Relaxed surfaces of AcNi2B2C (I4/mmm)

Miller indices refer to the conventional cell with roughly a = 3.9 Å, c = 9.8 Å. A slab's termination, or an adsorbate's site, needn't be the most stable one. Unless it was free, the lattice is the bulk crystal's, which may come from another functional.

A (112) slab (3 Ac, 6 B, 3 C and 6 Ni atoms), relaxed in RPBE:
18
Lattice="5.558 0 0 0 5.6693 0 0 0 22.1183" pbc="T T F"
B 0 2.855 8.18
Ac 2.779 4.28 8.46
C 0 4.257 8.559
Ni 1.28 1.385 8.831
Ni 4.278 1.385 8.831
B 0 5.52 9.371
B 2.779 1.655 10.274
Ni 1.401 0.11 11.059
Ni 4.157 0.11 11.059
Ac 0 2.945 11.059
C 2.779 2.945 11.059
B 2.779 4.235 11.844
B 0 0.37 12.747
Ni 1.28 4.505 13.287
Ni 4.278 4.505 13.287
C 0 1.633 13.559
Ac 2.779 1.61 13.658
B 0 3.035 13.938

A (112) slab with H added as an adsorbate (3 Ac, 6 B, 3 C, 1 H and 6 Ni atoms), relaxed in RPBE with the first 11 atoms held:
19
Lattice="5.558 0 0 0 5.6693 0 0 0 22.1183" pbc="T T F"
B 0 2.855 6.93
Ac 2.779 4.28 7.21
C 0 4.257 7.309
Ni 1.28 1.385 7.581
Ni 4.278 1.385 7.581
B 0 5.52 8.121
B 2.779 1.655 9.024
Ni 1.401 0.11 9.809
Ni 4.157 0.11 9.809
Ac 0 2.945 9.809
C 2.779 2.945 9.809
B 2.779 4.291 10.481
B 0.001 0.321 11.473
Ni 1.338 4.49 12.095
Ni 4.221 4.49 12.095
C 0.001 1.595 12.287
Ac 2.78 1.621 12.385
B 0.001 2.997 12.661
H 2.779 4.291 13.004

A (112) slab with H added as an adsorbate (3 Ac, 6 B, 3 C, 1 H and 6 Ni atoms), relaxed in RPBE with the first 11 atoms held:
19
Lattice="5.558 0 0 0 5.6693 0 0 0 22.1183" pbc="T T F"
B 0 2.855 6.93
Ac 2.779 4.28 7.21
C 0 4.257 7.309
Ni 1.28 1.385 7.581
Ni 4.278 1.385 7.581
B 0 5.52 8.121
B 2.779 1.655 9.024
Ni 1.401 0.11 9.809
Ni 4.157 0.11 9.809
Ac 0 2.945 9.809
C 2.779 2.945 9.809
B 2.78 4.249 10.563
B 5.543 0.39 11.498
Ni 4.257 4.504 12.013
Ni 1.341 4.548 12.073
C 0.067 1.642 12.31
Ac 2.832 1.633 12.372
B 0.02 3.06 12.722
H 1.028 3.596 13.433
